Relaxed structures from a DFT study of SiBrI adsorbed on Si-terminated tetragonal WSi2(112)

They can include metastable forms and reference structures, such as a clean host or a free molecule. Learned potentials proposed many of the starting structures, and made any amorphous part.

A slab (BrISi61W24), relaxed in rev-vdW-DF2 with the first 48 atoms held:
87
Lattice="12.8777 0 0 -3.2607 9.6582 0 0 0 25" pbc="T T F"
Si 3.079 3.092 6
Si 9.518 3.092 6
Si -0.154 6.311 6
Si 6.285 6.311 6
Si 3.051 9.531 6
Si 9.49 9.531 6
Si 5.51 2.3 6.67
Si 11.949 2.3 6.67
Si 2.276 5.519 6.67
Si 8.715 5.519 6.67
Si -0.957 8.739 6.67
Si 5.482 8.739 6.67
W 1.479 1.485 7.322
W 7.918 1.485 7.322
W 4.685 4.705 7.322
W 11.124 4.705 7.322
W 1.451 7.924 7.322
W 7.89 7.924 7.322
Si 3.887 0.671 7.973
Si 10.326 0.671 7.973
Si 0.654 3.89 7.973
Si 7.093 3.89 7.973
Si 3.86 7.109 7.973
Si 10.299 7.109 7.973
Si 3.085 3.098 8.643
Si 9.524 3.098 8.643
Si -0.148 6.317 8.643
Si 6.29 6.317 8.643
Si 3.057 9.537 8.643
Si 9.496 9.537 8.643
W 5.493 2.283 9.294
W 11.932 2.283 9.294
W 2.26 5.503 9.294
W 8.699 5.503 9.294
W -0.973 8.722 9.294
W 5.465 8.722 9.294
Si 1.462 1.468 9.946
Si 7.901 1.468 9.946
Si 4.668 4.688 9.946
Si 11.107 4.688 9.946
Si 1.435 7.907 9.946
Si 7.874 7.907 9.946
Si 3.893 0.676 10.616
Si 10.332 0.676 10.616
Si 0.66 3.896 10.616
Si 7.099 3.896 10.616
Si 3.866 7.115 10.616
Si 10.304 7.115 10.616
W 3.079 3.085 11.269
W 9.513 3.084 11.273
W -0.158 6.318 11.279
W 6.28 6.306 11.272
W 3.049 9.529 11.283
W 9.491 9.525 11.276
Si 5.489 2.304 11.887
Si 11.948 2.295 11.879
Si 2.27 5.521 11.882
Si 8.704 5.514 11.873
Si -0.955 8.744 11.919
Si 5.474 8.732 11.883
Si 7.936 1.457 12.707
Si 1.469 1.441 12.776
Si 4.681 4.669 12.754
Si 11.108 4.662 12.757
Si 1.426 7.901 12.77
Si 7.872 7.885 12.755
W 3.932 0.726 13.238
W 10.358 0.703 13.185
W 0.685 3.92 13.176
W 7.138 3.937 13.181
W 3.888 7.14 13.181
W 10.304 7.127 13.163
Si 9.534 3.041 13.893
Si 3.088 3.055 13.873
Si -0.135 6.231 13.883
Si 6.286 6.253 13.891
Si 3.056 9.439 13.916
Si 9.497 9.48 13.891
Si 5.914 2.123 14.355
Si -0.695 2.2 14.387
Si 2.539 5.388 14.396
Si 8.956 5.412 14.373
Si 5.75 8.606 14.386
Si -0.849 8.444 14.508
Si 3.528 0.347 15.726
Br 2.257 1.705 17.021
I 2.047 9.096 17.245

A slab (BrISi61W24), relaxed in rev-vdW-DF2 with the first 48 atoms held:
87
Lattice="12.8777 0 0 -3.2607 9.6582 0 0 0 25" pbc="T T F"
Si 3.079 3.092 6
Si 9.518 3.092 6
Si -0.154 6.311 6
Si 6.285 6.311 6
Si 3.051 9.531 6
Si 9.49 9.531 6
Si 5.51 2.3 6.67
Si 11.949 2.3 6.67
Si 2.276 5.519 6.67
Si 8.715 5.519 6.67
Si -0.957 8.739 6.67
Si 5.482 8.739 6.67
W 1.479 1.485 7.322
W 7.918 1.485 7.322
W 4.685 4.705 7.322
W 11.124 4.705 7.322
W 1.451 7.924 7.322
W 7.89 7.924 7.322
Si 3.887 0.671 7.973
Si 10.326 0.671 7.973
Si 0.654 3.89 7.973
Si 7.093 3.89 7.973
Si 3.86 7.109 7.973
Si 10.299 7.109 7.973
Si 3.085 3.098 8.643
Si 9.524 3.098 8.643
Si -0.148 6.317 8.643
Si 6.29 6.317 8.643
Si 3.057 9.537 8.643
Si 9.496 9.537 8.643
W 5.493 2.283 9.294
W 11.932 2.283 9.294
W 2.26 5.503 9.294
W 8.699 5.503 9.294
W -0.973 8.722 9.294
W 5.465 8.722 9.294
Si 1.462 1.468 9.946
Si 7.901 1.468 9.946
Si 4.668 4.688 9.946
Si 11.107 4.688 9.946
Si 1.435 7.907 9.946
Si 7.874 7.907 9.946
Si 3.893 0.676 10.616
Si 10.332 0.676 10.616
Si 0.66 3.896 10.616
Si 7.099 3.896 10.616
Si 3.866 7.115 10.616
Si 10.304 7.115 10.616
W 3.07 3.089 11.271
W 9.511 3.093 11.283
W -0.154 6.305 11.268
W 6.288 6.297 11.269
W 3.05 9.532 11.278
W 9.487 9.527 11.274
Si 5.485 2.312 11.856
Si 11.942 2.29 11.88
Si 2.268 5.519 11.88
Si -0.958 8.739 11.877
Si 5.482 8.732 11.881
Si 8.702 5.51 11.953
Si 7.923 1.45 12.746
Si 11.139 4.697 12.671
Si 1.458 1.445 12.763
Si 4.658 4.673 12.767
Si 1.43 7.885 12.764
Si 7.892 7.884 12.754
W 3.906 0.701 13.179
W 10.362 0.703 13.182
W 0.673 3.921 13.182
W 7.099 3.923 13.236
W 3.889 7.141 13.173
W 10.348 7.138 13.177
Si 3.076 3.048 13.891
Si 9.517 3.037 13.891
Si -0.147 6.257 13.892
Si 6.274 6.277 13.872
Si 3.07 9.444 13.896
Si 9.493 9.458 13.899
Si 5.755 2.091 14.308
Si -0.687 2.173 14.379
Si 2.496 5.422 14.388
Si -0.756 8.641 14.364
Si 5.739 8.62 14.391
Si 9.218 5.376 14.605
Si 7.486 4.288 15.729
I 8.287 2.349 17.147
Br 5.976 5.351 17.073

A slab (BrISi61W24), relaxed in rev-vdW-DF2 with the first 48 atoms held:
87
Lattice="12.8777 0 0 -3.2607 9.6582 0 0 0 25" pbc="T T F"
Si 3.079 3.092 6
Si 9.518 3.092 6
Si -0.154 6.311 6
Si 6.285 6.311 6
Si 3.051 9.531 6
Si 9.49 9.531 6
Si 5.51 2.3 6.67
Si 11.949 2.3 6.67
Si 2.276 5.519 6.67
Si 8.715 5.519 6.67
Si -0.957 8.739 6.67
Si 5.482 8.739 6.67
W 1.479 1.485 7.322
W 7.918 1.485 7.322
W 4.685 4.705 7.322
W 11.124 4.705 7.322
W 1.451 7.924 7.322
W 7.89 7.924 7.322
Si 3.887 0.671 7.973
Si 10.326 0.671 7.973
Si 0.654 3.89 7.973
Si 7.093 3.89 7.973
Si 3.86 7.109 7.973
Si 10.299 7.109 7.973
Si 3.085 3.098 8.643
Si 9.524 3.098 8.643
Si -0.148 6.317 8.643
Si 6.29 6.317 8.643
Si 3.057 9.537 8.643
Si 9.496 9.537 8.643
W 5.493 2.283 9.294
W 11.932 2.283 9.294
W 2.26 5.503 9.294
W 8.699 5.503 9.294
W -0.973 8.722 9.294
W 5.465 8.722 9.294
Si 1.462 1.468 9.946
Si 7.901 1.468 9.946
Si 4.668 4.688 9.946
Si 11.107 4.688 9.946
Si 1.435 7.907 9.946
Si 7.874 7.907 9.946
Si 3.893 0.676 10.616
Si 10.332 0.676 10.616
Si 0.66 3.896 10.616
Si 7.099 3.896 10.616
Si 3.866 7.115 10.616
Si 10.304 7.115 10.616
W 3.079 3.085 11.271
W 9.513 3.085 11.273
W -0.159 6.318 11.277
W 6.279 6.306 11.272
W 3.049 9.529 11.282
W 9.492 9.524 11.277
Si 5.489 2.304 11.887
Si 11.948 2.295 11.877
Si 2.27 5.522 11.882
Si 8.703 5.514 11.873
Si -0.953 8.743 11.919
Si 5.474 8.733 11.883
Si 7.934 1.459 12.707
Si 1.472 1.444 12.777
Si 4.679 4.669 12.755
Si 11.108 4.662 12.756
Si 1.424 7.9 12.774
Si 7.872 7.885 12.756
W 3.935 0.724 13.242
W 10.358 0.704 13.185
W 0.684 3.922 13.174
W 7.136 3.938 13.181
W 3.887 7.14 13.182
W 10.303 7.127 13.162
Si 9.534 3.041 13.893
Si 3.087 3.053 13.88
Si -0.137 6.236 13.881
Si 6.286 6.254 13.891
Si 3.064 9.446 13.904
Si 9.498 9.481 13.891
Si 5.905 2.132 14.357
Si -0.694 2.201 14.384
Si 2.532 5.391 14.394
Si 8.959 5.409 14.372
Si 5.749 8.608 14.387
Si -0.862 8.454 14.507
Si 3.56 0.315 15.737
Br 1.899 9.08 17.091
I 2.195 1.814 17.19

A slab (BrISi61W24), relaxed in rev-vdW-DF2 with the first 48 atoms held:
87
Lattice="12.8777 0 0 -3.2607 9.6582 0 0 0 25" pbc="T T F"
Si 3.079 3.092 6
Si 9.518 3.092 6
Si -0.154 6.311 6
Si 6.285 6.311 6
Si 3.051 9.531 6
Si 9.49 9.531 6
Si 5.51 2.3 6.67
Si 11.949 2.3 6.67
Si 2.276 5.519 6.67
Si 8.715 5.519 6.67
Si -0.957 8.739 6.67
Si 5.482 8.739 6.67
W 1.479 1.485 7.322
W 7.918 1.485 7.322
W 4.685 4.705 7.322
W 11.124 4.705 7.322
W 1.451 7.924 7.322
W 7.89 7.924 7.322
Si 3.887 0.671 7.973
Si 10.326 0.671 7.973
Si 0.654 3.89 7.973
Si 7.093 3.89 7.973
Si 3.86 7.109 7.973
Si 10.299 7.109 7.973
Si 3.085 3.098 8.643
Si 9.524 3.098 8.643
Si -0.148 6.317 8.643
Si 6.29 6.317 8.643
Si 3.057 9.537 8.643
Si 9.496 9.537 8.643
W 5.493 2.283 9.294
W 11.932 2.283 9.294
W 2.26 5.503 9.294
W 8.699 5.503 9.294
W -0.973 8.722 9.294
W 5.465 8.722 9.294
Si 1.462 1.468 9.946
Si 7.901 1.468 9.946
Si 4.668 4.688 9.946
Si 11.107 4.688 9.946
Si 1.435 7.907 9.946
Si 7.874 7.907 9.946
Si 3.893 0.676 10.616
Si 10.332 0.676 10.616
Si 0.66 3.896 10.616
Si 7.099 3.896 10.616
Si 3.866 7.115 10.616
Si 10.304 7.115 10.616
W 3.087 3.086 11.288
W 9.507 3.091 11.275
W -0.141 6.321 11.324
W 6.286 6.302 11.268
W 3.048 9.532 11.273
W 9.481 9.53 11.27
Si 5.503 2.288 11.882
Si 11.936 2.295 11.877
Si 2.26 5.523 11.92
Si 8.707 5.511 11.88
Si -0.955 8.729 11.879
Si 5.481 8.738 11.874
Si 1.427 1.468 12.735
Si 7.897 1.456 12.741
Si 4.695 4.678 12.699
Si 11.075 4.673 12.749
Si 1.459 7.922 12.726
Si 7.86 7.898 12.757
W 3.913 0.701 13.179
W 10.351 0.702 13.19
W 0.67 3.907 13.161
W 7.115 3.919 13.187
W 3.909 7.133 13.157
W 10.325 7.143 13.176
Si 3.047 3.018 13.898
Si 9.483 3.095 13.898
Si -0.265 6.242 13.941
Si 6.266 6.297 13.885
Si 3.03 9.472 13.907
Si 9.43 9.542 13.885
Si 5.684 2.219 14.388
Si 11.905 2.473 14.378
Si 8.7 5.647 14.393
Si 5.509 8.785 14.372
Si -1.099 8.983 14.362
Si 2.639 5.322 14.451
Si 1.098 6.291 15.908
I 1.783 8.351 17.174
Br -0.104 5.076 17.39

A slab (BrISi61W24), relaxed in rev-vdW-DF2 with the first 48 atoms held:
87
Lattice="12.8777 0 0 -3.2607 9.6582 0 0 0 25" pbc="T T F"
Si 3.079 3.092 6
Si 9.518 3.092 6
Si -0.154 6.311 6
Si 6.285 6.311 6
Si 3.051 9.531 6
Si 9.49 9.531 6
Si 5.51 2.3 6.67
Si 11.949 2.3 6.67
Si 2.276 5.519 6.67
Si 8.715 5.519 6.67
Si -0.957 8.739 6.67
Si 5.482 8.739 6.67
W 1.479 1.485 7.322
W 7.918 1.485 7.322
W 4.685 4.705 7.322
W 11.124 4.705 7.322
W 1.451 7.924 7.322
W 7.89 7.924 7.322
Si 3.887 0.671 7.973
Si 10.326 0.671 7.973
Si 0.654 3.89 7.973
Si 7.093 3.89 7.973
Si 3.86 7.109 7.973
Si 10.299 7.109 7.973
Si 3.085 3.098 8.643
Si 9.524 3.098 8.643
Si -0.148 6.317 8.643
Si 6.29 6.317 8.643
Si 3.057 9.537 8.643
Si 9.496 9.537 8.643
W 5.493 2.283 9.294
W 11.932 2.283 9.294
W 2.26 5.503 9.294
W 8.699 5.503 9.294
W -0.973 8.722 9.294
W 5.465 8.722 9.294
Si 1.462 1.468 9.946
Si 7.901 1.468 9.946
Si 4.668 4.688 9.946
Si 11.107 4.688 9.946
Si 1.435 7.907 9.946
Si 7.874 7.907 9.946
Si 3.893 0.676 10.616
Si 10.332 0.676 10.616
Si 0.66 3.896 10.616
Si 7.099 3.896 10.616
Si 3.866 7.115 10.616
Si 10.304 7.115 10.616
W 3.088 3.085 11.289
W 9.507 3.091 11.275
W -0.142 6.322 11.322
W 6.285 6.303 11.268
W 3.049 9.532 11.272
W 9.481 9.53 11.271
Si 5.503 2.289 11.881
Si 11.937 2.294 11.876
Si 2.26 5.524 11.918
Si 8.707 5.512 11.88
Si -0.955 8.729 11.881
Si 5.48 8.738 11.875
Si 1.428 1.468 12.735
Si 7.897 1.457 12.744
Si 4.694 4.679 12.703
Si 11.076 4.673 12.746
Si 1.459 7.923 12.723
Si 7.86 7.898 12.756
W 3.915 0.7 13.182
W 10.351 0.702 13.19
W 0.671 3.908 13.157
W 7.115 3.92 13.187
W 3.907 7.133 13.16
W 10.325 7.142 13.176
Si 3.048 3.019 13.899
Si 9.482 3.096 13.898
Si -0.266 6.237 13.942
Si 6.267 6.297 13.884
Si 3.035 9.477 13.895
Si 9.43 9.542 13.885
Si 5.678 2.227 14.389
Si 11.902 2.481 14.375
Si 8.704 5.644 14.396
Si 5.516 8.777 14.375
Si -1.1 8.983 14.364
Si 2.622 5.324 14.453
Si 1.089 6.31 15.912
Br 1.712 8.197 17.023
I -0.307 5.033 17.535
